Relaxed point defects in N3Be3B (R3m)

Each is one defect in a periodic cell, named by the atoms that it adds and removes. Nearby atoms may have rearranged, and its site needn't be the most stable one. Unless it was free, the lattice is the bulk crystal's, which may come from another functional.

One interstitial H atom (B4Be12HN12, net moment 1 μB), relaxed in r2SCAN with the lattice free:
29
Lattice="-2.7042 4.6837 0 0.386 9.5905 -0.0544 -0.444 -12.7464 -6.9183" pbc="T T T"
N -2.933 -3.257 -6.938
N -1.352 -0.768 -6.74
N -2.691 1.551 -6.74
Be -0.183 -4.792 -6.224
Be -1.531 -2.448 -6.233
Be -1.581 -7.144 -6.103
Be -2.919 -4.827 -6.103
Be -1.325 -0.771 -4.91
Be -2.68 1.576 -4.91
N -1.422 -2.385 -4.585
N -2.796 -0.056 -4.51
N -1.251 2.381 -4.469
N -2.617 4.748 -4.469
Be -2.869 -3.221 -4.396
Be -1.184 3.998 -4.13
B -1.259 -2.291 -3.101
B -2.515 0.106 -3.107
B -0.102 -0.071 -2.844
B -1.462 2.285 -2.844
H -2.05 6.62 -2.563
N -1.462 -0.831 -2.484
N -2.801 1.487 -2.484
N -1.542 3.791 -2.37
N -0.308 1.381 -2.234
Be 0.007 6.242 -0.908
Be -1.349 8.59 -0.908
Be -1.419 3.862 -0.721
Be -0.108 1.496 -0.621
N -1.144 7.143 -0.042
